Relaxed structures: P6/mmm LaGa2(10-12) on P-4m2 AlGaAs2(100) [zincblende (110)]

3 cells of LaGa2(10-12) on 5 of AlGaAs2(100), with [4-2-2-3] along [02-1]; the film is strained by +4.1% and −2.1% in the plane and −0.5% along its normal. The learned potential PET-MAD placed the film on the substrate, for up to three pairs of terminations. DFT then relaxed up to 6 Å on each side of the interface, with the rest of the substrate held and the rest of the film rigid, and the same atoms of each slab alone.

The interface (30 Al, 60 As, 72 Ga and 21 La atoms), relaxed in r2SCAN+rVV10:
183
Lattice="-7.9918 5.6719 0 -3.9959 -11.3438 0 0 0 50.4" pbc="T T F"
As -4.005 -10.103 7.492
As -8.001 -4.431 7.492
As -4.005 -4.431 7.492
As -8.001 1.241 7.492
As -4.005 1.241 7.492
Al -6.002 -8.917 8.149
Al -9.998 -3.245 8.149
Al -6.002 -3.245 8.149
Al -2.006 -3.245 8.149
Al -6.002 2.427 8.149
Ga -3.996 -11.322 9.639
Ga -7.992 -5.65 9.639
Ga -3.996 -5.65 9.639
Ga -7.992 0.022 9.639
Ga -3.996 0.022 9.639
As -9.991 -7.084 9.731
As -5.995 -7.084 9.731
As -9.991 -1.412 9.731
As -5.995 -1.412 9.731
As -1.999 -1.412 9.731
As -3.999 -9.939 11.706
Al -5.996 -8.516 11.731
As -7.995 -4.267 11.706
As -3.999 -4.267 11.706
Al -9.992 -2.844 11.731
Al -5.996 -2.844 11.731
Al -2 -2.844 11.731
As -7.995 1.404 11.706
As -3.999 1.405 11.706
Al -5.996 2.828 11.731
As -5.994 -7.093 13.716
Ga -7.992 -5.672 13.716
Ga -3.996 -5.672 13.716
As -9.99 -1.421 13.716
As -5.994 -1.421 13.716
As -1.998 -1.421 13.716
Ga -7.992 0 13.716
Ga -3.996 0 13.716
Ga 0 0 13.716
As -5.994 4.251 13.716
As -3.996 -9.923 15.714
Al -5.994 -8.508 15.714
As -7.992 -4.251 15.714
As -3.996 -4.251 15.714
Al -9.99 -2.836 15.714
Al -5.994 -2.836 15.714
Al -1.998 -2.836 15.714
As -7.992 1.421 15.714
As -3.996 1.421 15.714
Al -5.994 2.836 15.714
As -5.994 -7.093 17.712
Ga -7.992 -5.672 17.712
Ga -3.996 -5.672 17.712
As -9.99 -1.421 17.712
As -5.994 -1.421 17.712
As -1.998 -1.421 17.712
Ga -7.992 0 17.712
Ga -3.996 0 17.712
Ga 0 0 17.712
As -5.994 4.251 17.712
As -3.996 -9.923 19.71
Al -5.994 -8.508 19.71
As -7.992 -4.251 19.71
As -3.996 -4.251 19.71
Al -9.99 -2.836 19.71
Al -5.994 -2.836 19.71
Al -1.998 -2.836 19.71
As -7.992 1.421 19.71
As -3.996 1.421 19.71
Al -5.994 2.836 19.71
As -5.994 -7.093 21.708
Ga -7.992 -5.672 21.708
Ga -3.996 -5.672 21.708
As -9.99 -1.421 21.708
As -5.994 -1.421 21.708
As -1.998 -1.421 21.708
Ga -7.992 0 21.708
Ga -3.996 0 21.708
Ga 0 0 21.708
As -5.994 4.251 21.708
As -3.996 -9.923 23.706
Al -5.994 -8.508 23.706
As -7.992 -4.251 23.706
As -3.996 -4.251 23.706
Al -9.99 -2.836 23.706
Al -5.994 -2.836 23.706
Al -1.998 -2.836 23.706
As -7.992 1.421 23.706
As -3.996 1.421 23.706
Al -5.994 2.836 23.706
As -5.95 -7.05 25.585
Ga -8.02 -5.699 25.626
Ga -3.893 -5.702 25.677
As -6.04 -1.439 25.713
As -1.983 -1.404 25.703
Ga -4.029 -0.065 25.672
Ga -8.042 -0.004 25.734
As -6.036 4.24 25.728
Ga -4.014 -11.287 25.788
As -9.95 -1.535 25.798
Al -6.135 -8.557 27.511
Al -6.109 -2.978 27.626
As -8.093 -4.361 27.674
As -3.972 -4.235 27.701
As -4.085 1.254 27.691
Al -5.964 2.77 27.701
Al -2.082 -2.681 27.776
As -8.076 1.476 27.84
As -4.127 -9.884 27.864
Al -10.121 -2.771 28.064
Ga -7.397 -6.645 28.452
Ga -3.135 -6.312 29.043
As -9.388 -7.242 29.721
As -6.302 -1.842 29.767
Ga -4.561 -0.049 29.775
As -2.359 -1.266 29.864
As -5.448 -6.607 30.022
Ga -7.71 0.278 29.997
Ga -4.631 -10.506 30.267
As -9.595 -2.839 30.655
La -3.959 -3.672 30.859
La -7.859 -5.168 31.112
La -7.796 3.667 31.112
Ga -6.095 -8.501 31.518
Ga -2.239 -6.308 31.493
Ga -5.883 0.901 31.872
Ga -4.643 3.077 32.037
Ga -4.69 -6.539 32.516
Ga -8.533 0.916 32.504
La -3.045 0.073 32.726
La -7.261 -1.855 32.777
La -11.23 -3.725 32.917
Ga -9.668 -6.576 33.608
Ga -5.742 -4.603 33.601
Ga -1.681 -2.842 33.646
Ga -4.197 -2.702 33.968
Ga -8.163 4.755 34.122
Ga -8.17 -4.692 34.291
La -6.699 -7.531 34.742
La -2.684 -5.629 34.764
La -6.594 1.935 34.752
Ga -5.187 -10.397 35.387
Ga -9.183 -2.771 35.387
Ga -5.128 -0.982 35.461
Ga -3.651 0.955 35.923
Ga -3.659 -8.506 35.99
Ga -7.628 -0.93 35.966
La -10.108 -5.725 36.697
La -6.112 -3.834 36.697
La -2.116 -1.944 36.697
Ga -4.61 -6.686 37.332
Ga -8.606 0.877 37.332
Ga -4.61 2.767 37.332
Ga -7.083 -6.712 37.96
Ga -3.087 -4.821 37.96
Ga -7.083 2.741 37.96
La -5.582 -9.583 38.532
La -9.578 -2.021 38.532
La -5.582 -0.13 38.532
Ga -8.074 -4.778 39.235
Ga -4.078 -2.887 39.235
Ga -8.074 4.675 39.235
Ga -10.5 -4.89 40.106
Ga -6.504 -2.999 40.106
Ga -2.508 -1.108 40.106
La -9.057 -7.704 40.357
La -5.061 -5.813 40.357
La -9.057 1.749 40.357
Ga -3.639 -8.494 40.929
Ga -7.635 -0.932 40.929
Ga -3.639 0.959 40.929
Ga -6.163 -8.45 41.505
Ga -10.159 -0.887 41.505
Ga -6.163 1.003 41.505
La -8.616 -3.662 42.379
La -4.62 -1.772 42.379
La -0.624 0.119 42.379
Ga -7.264 -6.384 42.499
Ga -3.268 -4.494 42.499
Ga -7.264 3.069 42.499
Ga -9.786 -6.279 43.044
Ga -5.79 -4.389 43.044
Ga -1.794 -2.498 43.044

The strained slab of P6/mmm LaGa2(10-12) alone (42 Ga and 21 La atoms), relaxed in r2SCAN+rVV10:
63
Lattice="-7.9918 5.6719 0 -3.9959 -11.3438 0 0 0 25.6" pbc="T T F"
La -7.629 -5.658 6.823
La -3.632 -3.768 6.823
La -7.629 3.795 6.823
Ga -6.127 -8.604 7.489
Ga -10.122 -1.042 7.49
Ga -6.126 0.848 7.49
Ga -4.705 -6.525 7.688
Ga -8.701 1.037 7.684
Ga -4.705 2.928 7.686
La -11.25 -3.684 8.478
La -7.254 -1.793 8.478
La -3.257 0.098 8.478
Ga -9.726 -6.478 8.999
Ga -5.731 -4.587 8.998
Ga -1.734 -2.698 9.001
Ga -8.179 -4.662 9.76
Ga -4.183 -2.771 9.759
Ga -8.18 4.792 9.757
La -6.713 -7.457 10.418
La -2.717 -5.567 10.419
La -6.713 1.996 10.418
Ga -5.238 -10.293 10.903
Ga -9.234 -2.729 10.901
Ga -5.238 -0.838 10.901
Ga -3.669 -8.494 11.635
Ga -7.665 -0.932 11.636
Ga -3.669 0.959 11.635
La -10.152 -5.659 12.281
La -6.156 -3.768 12.281
La -2.16 -1.877 12.281
Ga -4.654 -6.619 12.917
Ga -8.65 0.943 12.917
Ga -4.654 2.834 12.917
Ga -7.126 -6.646 13.544
Ga -3.131 -4.755 13.544
Ga -7.126 2.808 13.544
La -5.626 -9.517 14.117
La -9.622 -1.954 14.117
La -5.626 -0.064 14.117
Ga -8.118 -4.711 14.819
Ga -4.122 -2.821 14.819
Ga -8.118 4.742 14.819
Ga -10.544 -4.823 15.691
Ga -6.548 -2.933 15.691
Ga -2.552 -1.042 15.691
La -9.101 -7.638 15.942
La -5.105 -5.747 15.942
La -9.101 1.816 15.942
Ga -3.683 -8.428 16.514
Ga -7.678 -0.865 16.514
Ga -3.683 1.025 16.514
Ga -6.207 -8.383 17.089
Ga -10.203 -0.821 17.089
Ga -6.207 1.07 17.089
La -8.66 -3.596 17.963
La -4.664 -1.705 17.963
La -0.668 0.185 17.963
Ga -7.308 -6.318 18.083
Ga -3.312 -4.427 18.083
Ga -7.308 3.135 18.083
Ga -9.829 -6.213 18.629
Ga -5.834 -4.322 18.629
Ga -1.838 -2.432 18.629

The interface (30 Al, 60 As, 72 Ga and 21 La atoms), relaxed in r2SCAN+rVV10:
183
Lattice="-7.9918 5.6719 0 -3.9959 -11.3438 0 0 0 50.4" pbc="T T F"
As -5.997 -7.261 7.504
As -9.993 -1.589 7.504
As -5.997 -1.589 7.504
As -2.001 -1.589 7.504
As -5.997 4.082 7.504
Ga -7.995 -6.09 8.195
Ga -3.999 -6.09 8.195
Ga -7.995 -0.418 8.195
Ga -3.999 -0.418 8.195
Ga -7.995 5.254 8.195
Al -5.994 -8.497 9.635
Al -9.99 -2.825 9.635
Al -5.994 -2.825 9.635
Al -1.998 -2.825 9.635
Al -5.994 2.846 9.635
As -3.998 -9.912 9.753
As -7.994 -4.241 9.753
As -3.998 -4.24 9.753
As -7.994 1.431 9.753
As -3.998 1.431 9.753
As -5.991 -7.128 11.707
As -9.987 -1.456 11.707
As -5.991 -1.456 11.707
As -1.995 -1.456 11.707
As -5.991 4.216 11.707
Ga -7.988 -5.69 11.751
Ga -3.992 -5.69 11.751
Ga -7.988 -0.018 11.751
Ga -3.992 -0.018 11.751
Ga -7.988 5.654 11.751
As -3.996 -9.923 13.729
Al -5.994 -8.508 13.729
As -7.992 -4.251 13.729
As -3.996 -4.251 13.729
Al -9.99 -2.836 13.729
Al -5.994 -2.836 13.729
Al -1.998 -2.836 13.729
As -7.992 1.421 13.729
As -3.996 1.421 13.729
Al -5.994 2.836 13.729
As -5.994 -7.093 15.727
Ga -7.992 -5.672 15.727
Ga -3.996 -5.672 15.727
As -9.99 -1.421 15.727
As -5.994 -1.421 15.727
As -1.998 -1.421 15.727
Ga -7.992 0 15.727
Ga -3.996 0 15.727
Ga 0 0 15.727
As -5.994 4.251 15.727
As -3.996 -9.923 17.725
Al -5.994 -8.508 17.725
As -7.992 -4.251 17.725
As -3.996 -4.251 17.725
Al -9.99 -2.836 17.725
Al -5.994 -2.836 17.725
Al -1.998 -2.836 17.725
As -7.992 1.421 17.725
As -3.996 1.421 17.725
Al -5.994 2.836 17.725
As -5.994 -7.093 19.723
Ga -7.992 -5.672 19.723
Ga -3.996 -5.672 19.723
As -9.99 -1.421 19.723
As -5.994 -1.421 19.723
As -1.998 -1.421 19.723
Ga -7.992 0 19.723
Ga -3.996 0 19.723
Ga 0 0 19.723
As -5.994 4.251 19.723
As -3.996 -9.923 21.721
Al -5.994 -8.508 21.721
As -7.992 -4.251 21.721
As -3.996 -4.251 21.721
Al -9.99 -2.836 21.721
Al -5.994 -2.836 21.721
Al -1.998 -2.836 21.721
As -7.992 1.421 21.721
As -3.996 1.421 21.721
Al -5.994 2.836 21.721
As -5.994 -7.093 23.719
Ga -7.992 -5.672 23.719
Ga -3.996 -5.672 23.719
As -9.99 -1.421 23.719
As -5.994 -1.421 23.719
As -1.998 -1.421 23.719
Ga -7.992 0 23.719
Ga -3.996 0 23.719
Ga 0 0 23.719
As -5.994 4.251 23.719
Al -6.027 -2.852 25.61
As -3.982 -9.929 25.723
Al -6.006 -8.563 25.675
As -8.007 -4.279 25.714
As -3.975 -4.23 25.696
Al -9.985 -2.849 25.73
As -7.966 1.432 25.743
As -4.011 1.414 25.714
Al -1.935 -2.783 25.782
Al -5.987 2.903 25.798
Ga -3.968 -5.943 27.533
As -5.933 -1.412 27.607
As -6.063 -7.243 27.682
Ga -7.921 -5.708 27.724
Ga -8.031 -0.058 27.696
Ga -3.91 -0.06 27.68
As -9.935 -1.572 27.822
Ga -3.952 -11.144 27.853
As -9.996 -7.053 27.9
As -1.836 -1.428 27.873
Al -5.437 -3.716 28.158
As -3.578 -4.371 29.467
As -7.233 -4.233 29.601
Al -1.492 -3.205 29.73
As -4.139 -9.371 29.804
Al -6.447 -8.421 29.849
As -4.064 1.056 29.825
Al -5.981 2.784 29.92
As -7.588 0.754 30.004
Al -2.662 -7.281 30.274
La -5.479 -2.089 30.859
La -9.57 -4.395 31.129
La -1.499 -0.373 31.07
Ga -3.943 -5.328 31.712
Ga -7.735 -7.304 31.878
Ga -8.024 2.395 31.991
Ga -6.485 -5.141 32.053
Ga -2.571 -3.21 32.232
Ga -6.351 4.21 32.164
La -4.896 -8.098 32.798
La -8.956 -0.485 32.761
La -4.947 1.39 32.876
Ga -7.446 -3.336 33.492
Ga -11.428 -5.319 33.608
Ga -3.458 -1.438 33.637
Ga -5.983 -1.389 33.954
Ga -1.963 0.508 33.997
Ga -9.94 -3.335 34.069
La -8.392 -6.198 34.7
La -4.467 -4.269 34.702
La -8.429 3.27 34.815
Ga -2.936 -7.171 35.376
Ga -6.914 0.366 35.424
Ga -6.899 -9.082 35.457
Ga -5.413 -7.14 35.904
Ga -9.424 0.414 35.888
Ga -5.414 2.301 35.936
La -3.896 -10.034 36.638
La -7.892 -2.471 36.638
La -3.896 -0.581 36.638
Ga -6.391 -5.323 37.274
Ga -2.395 -3.432 37.274
Ga -6.391 4.13 37.274
Ga -8.863 -5.349 37.901
Ga -4.867 -3.458 37.901
Ga -0.871 -1.568 37.901
La -7.362 -8.22 38.473
La -3.367 -6.33 38.473
La -7.362 1.233 38.473
Ga -9.854 -3.415 39.176
Ga -5.858 -1.524 39.176
Ga -1.862 0.366 39.176
Ga -4.289 -9.199 40.047
Ga -8.284 -1.636 40.047
Ga -4.289 0.255 40.047
La -10.837 -6.341 40.299
La -6.841 -4.45 40.299
La -2.846 -2.56 40.299
Ga -5.419 -7.131 40.87
Ga -9.415 0.431 40.87
Ga -5.419 2.322 40.87
Ga -7.944 -7.087 41.446
Ga -3.948 -5.196 41.446
Ga -7.944 2.366 41.446
La -10.396 -2.3 42.32
La -6.4 -0.409 42.32
La -2.404 1.482 42.32
Ga -9.044 -5.021 42.44
Ga -5.048 -3.131 42.44
Ga -1.052 -1.24 42.44
Ga -11.566 -4.916 42.986
Ga -7.57 -3.026 42.986
Ga -3.574 -1.135 42.986

The interface (30 Al, 60 As, 72 Ga and 21 La atoms), relaxed in r2SCAN+rVV10:
183
Lattice="-7.9918 5.6719 0 -3.9959 -11.3438 0 0 0 50.4" pbc="T T F"
As -5.997 -7.261 7.311
As -9.993 -1.589 7.311
As -5.997 -1.589 7.311
As -2.001 -1.589 7.311
As -5.997 4.082 7.311
Ga -7.995 -6.09 8.003
Ga -3.999 -6.09 8.003
Ga -7.995 -0.418 8.003
Ga -3.999 -0.418 8.003
Ga -7.995 5.254 8.003
Al -5.994 -8.497 9.443
Al -9.99 -2.825 9.443
Al -5.994 -2.825 9.443
Al -1.998 -2.825 9.443
Al -5.994 2.846 9.443
As -3.998 -9.912 9.561
As -7.994 -4.241 9.561
As -3.998 -4.24 9.561
As -7.994 1.431 9.561
As -3.998 1.431 9.561
As -5.991 -7.128 11.515
As -9.987 -1.456 11.515
As -5.991 -1.456 11.515
As -1.995 -1.456 11.515
As -5.991 4.216 11.515
Ga -7.988 -5.69 11.559
Ga -3.992 -5.69 11.559
Ga -7.988 -0.018 11.559
Ga -3.992 -0.018 11.559
Ga -7.988 5.654 11.559
As -3.996 -9.923 13.537
Al -5.994 -8.508 13.537
As -7.992 -4.251 13.537
As -3.996 -4.251 13.537
Al -9.99 -2.836 13.537
Al -5.994 -2.836 13.537
Al -1.998 -2.836 13.537
As -7.992 1.421 13.537
As -3.996 1.421 13.537
Al -5.994 2.836 13.537
As -5.994 -7.093 15.535
Ga -7.992 -5.672 15.535
Ga -3.996 -5.672 15.535
As -9.99 -1.421 15.535
As -5.994 -1.421 15.535
As -1.998 -1.421 15.535
Ga -7.992 0 15.535
Ga -3.996 0 15.535
Ga 0 0 15.535
As -5.994 4.251 15.535
As -3.996 -9.923 17.533
Al -5.994 -8.508 17.533
As -7.992 -4.251 17.533
As -3.996 -4.251 17.533
Al -9.99 -2.836 17.533
Al -5.994 -2.836 17.533
Al -1.998 -2.836 17.533
As -7.992 1.421 17.533
As -3.996 1.421 17.533
Al -5.994 2.836 17.533
As -5.994 -7.093 19.531
Ga -7.992 -5.672 19.531
Ga -3.996 -5.672 19.531
As -9.99 -1.421 19.531
As -5.994 -1.421 19.531
As -1.998 -1.421 19.531
Ga -7.992 0 19.531
Ga -3.996 0 19.531
Ga 0 0 19.531
As -5.994 4.251 19.531
As -3.996 -9.923 21.529
Al -5.994 -8.508 21.529
As -7.992 -4.251 21.529
As -3.996 -4.251 21.529
Al -9.99 -2.836 21.529
Al -5.994 -2.836 21.529
Al -1.998 -2.836 21.529
As -7.992 1.421 21.529
As -3.996 1.421 21.529
Al -5.994 2.836 21.529
As -5.994 -7.093 23.527
Ga -7.992 -5.672 23.527
Ga -3.996 -5.672 23.527
As -9.99 -1.421 23.527
As -5.994 -1.421 23.527
As -1.998 -1.421 23.527
Ga -7.992 0 23.527
Ga -3.996 0 23.527
Ga 0 0 23.527
As -5.994 4.251 23.527
As -4.003 -9.928 25.514
Al -5.979 -8.483 25.547
As -8.036 -4.253 25.507
Al -6.013 -2.875 25.489
Al -10.024 -2.818 25.517
As -3.96 1.395 25.526
As -7.985 1.471 25.459
Al -5.96 2.821 25.55
As -3.981 -4.22 25.559
Al -1.991 -2.791 25.586
As -6.018 -1.456 27.443
As -10.008 -1.296 27.444
Ga -7.967 0.038 27.398
Ga -7.936 5.576 27.425
As -5.96 -6.977 27.504
Ga -8.044 -5.718 27.459
Ga -3.972 -0.114 27.473
As -5.993 4.15 27.631
Ga -3.995 -5.512 27.666
As -1.934 -1.492 27.711
Al -9.892 -2.812 29.3
As -4.089 1.498 29.258
As -3.979 -9.932 29.382
Al -6.008 -8.538 29.355
As -8.059 -4.441 29.497
Al -6.262 -2.764 29.493
As -7.973 1.206 29.504
Al -6.136 2.807 29.783
As -4.02 -4.068 29.86
Al -1.844 -2.836 29.913
Ga -7.24 -0.715 31.01
Ga -3.434 -8.455 31.434
Ga -3.162 0.911 31.448
Ga -9.717 -1.01 31.676
Ga -5.877 -8.211 31.821
La -4.362 -1.807 32.023
La -0.29 0.041 32.149
La -8.3 -3.585 32.256
Ga -5.645 0.834 32.342
Ga -3.1 -4.697 32.358
Ga -6.677 3.076 32.413
Ga -1.383 -2.761 32.872
Ga -6.885 -6.4 33.04
Ga -5.358 -4.597 33.584
Ga -9.301 -6.528 33.657
La -8.019 0.161 34.069
La -3.861 -7.384 34.159
La -3.709 2.127 34.186
Ga -10.364 -4.571 34.675
Ga -6.351 -2.647 34.71
Ga -2.316 -0.923 34.657
Ga -4.89 -0.675 35.045
Ga -4.809 -10.33 35.347
Ga -8.808 -2.739 35.396
La -7.363 3.848 35.843
La -3.357 -3.643 35.874
La -7.319 -5.492 36.042
Ga -5.817 -8.414 36.603
Ga -9.813 -0.852 36.603
Ga -5.817 1.039 36.603
Ga -4.293 -6.55 37.231
Ga -8.29 1.013 37.231
Ga -4.293 2.903 37.231
La -10.784 -3.73 37.868
La -6.789 -1.839 37.868
La -2.793 0.051 37.868
Ga -9.285 -6.507 38.426
Ga -5.289 -4.617 38.426
Ga -1.293 -2.726 38.426
Ga -7.697 -4.761 39.287
Ga -3.701 -2.871 39.287
Ga -7.697 4.692 39.287
La -6.265 -7.54 39.64
La -2.269 -5.649 39.64
La -6.265 1.913 39.64
Ga -4.79 -10.315 40.281
Ga -8.786 -2.753 40.281
Ga -4.79 -0.862 40.281
Ga -3.256 -8.489 41.077
Ga -7.252 -0.927 41.077
Ga -3.256 0.964 41.077
La -9.718 -5.619 41.609
La -5.722 -3.729 41.609
La -1.726 -1.838 41.609
Ga -4.291 -6.536 42.407
Ga -8.287 1.026 42.407
Ga -4.291 2.917 42.407
Ga -6.891 -6.316 42.619
Ga -2.896 -4.425 42.619
Ga -6.891 3.138 42.619
La -5.36 -9.273 43.172
La -9.356 -1.711 43.172
La -5.36 0.18 43.172

The strained slab of P6/mmm LaGa2(10-12) alone (42 Ga and 21 La atoms), relaxed in r2SCAN+rVV10:
63
Lattice="-7.9918 5.6719 0 -3.9959 -11.3438 0 0 0 25.6" pbc="T T F"
Ga -3.158 -8.676 6.901
Ga -7.153 -1.114 6.902
Ga -3.157 0.777 6.902
Ga -5.697 -8.551 7.43
Ga -9.693 -0.989 7.433
Ga -5.696 0.901 7.434
La -8.316 -3.75 7.541
La -4.319 -1.859 7.541
La -0.324 0.031 7.54
Ga -6.773 -6.491 8.433
Ga -2.777 -4.601 8.435
Ga -6.773 2.962 8.433
Ga -9.31 -6.455 9.058
Ga -5.314 -4.564 9.059
Ga -1.318 -2.674 9.059
La -3.896 -7.257 9.625
La -7.891 0.306 9.625
La -3.894 2.197 9.625
Ga -10.425 -4.393 9.895
Ga -6.429 -2.502 9.895
Ga -2.432 -0.611 9.895
Ga -4.817 -10.253 10.879
Ga -8.814 -2.689 10.875
Ga -4.818 -0.798 10.875
La -7.35 -5.418 11.411
La -3.354 -3.527 11.412
La -7.349 4.035 11.412
Ga -5.842 -8.309 12.063
Ga -9.838 -0.746 12.063
Ga -5.842 1.144 12.063
Ga -4.318 -6.444 12.69
Ga -8.314 1.118 12.69
Ga -4.318 3.009 12.69
La -10.809 -3.624 13.327
La -6.813 -1.734 13.327
La -2.817 0.157 13.327
Ga -9.31 -6.402 13.886
Ga -5.314 -4.511 13.886
Ga -1.318 -2.621 13.886
Ga -7.722 -4.656 14.747
Ga -3.726 -2.765 14.747
Ga -7.722 4.797 14.747
La -6.29 -7.434 15.1
La -2.294 -5.544 15.1
La -6.29 2.019 15.1
Ga -4.814 -10.21 15.74
Ga -8.81 -2.647 15.74
Ga -4.814 -0.756 15.74
Ga -3.281 -8.384 16.537
Ga -7.277 -0.821 16.537
Ga -3.281 1.069 16.537
La -9.743 -5.514 17.069
La -5.747 -3.623 17.069
La -1.751 -1.732 17.069
Ga -4.316 -6.431 17.867
Ga -8.312 1.132 17.867
Ga -4.316 3.023 17.867
Ga -6.916 -6.21 18.079
Ga -2.92 -4.319 18.079
Ga -6.916 3.243 18.079
La -5.384 -9.168 18.632
La -9.38 -1.605 18.632
La -5.384 0.286 18.632
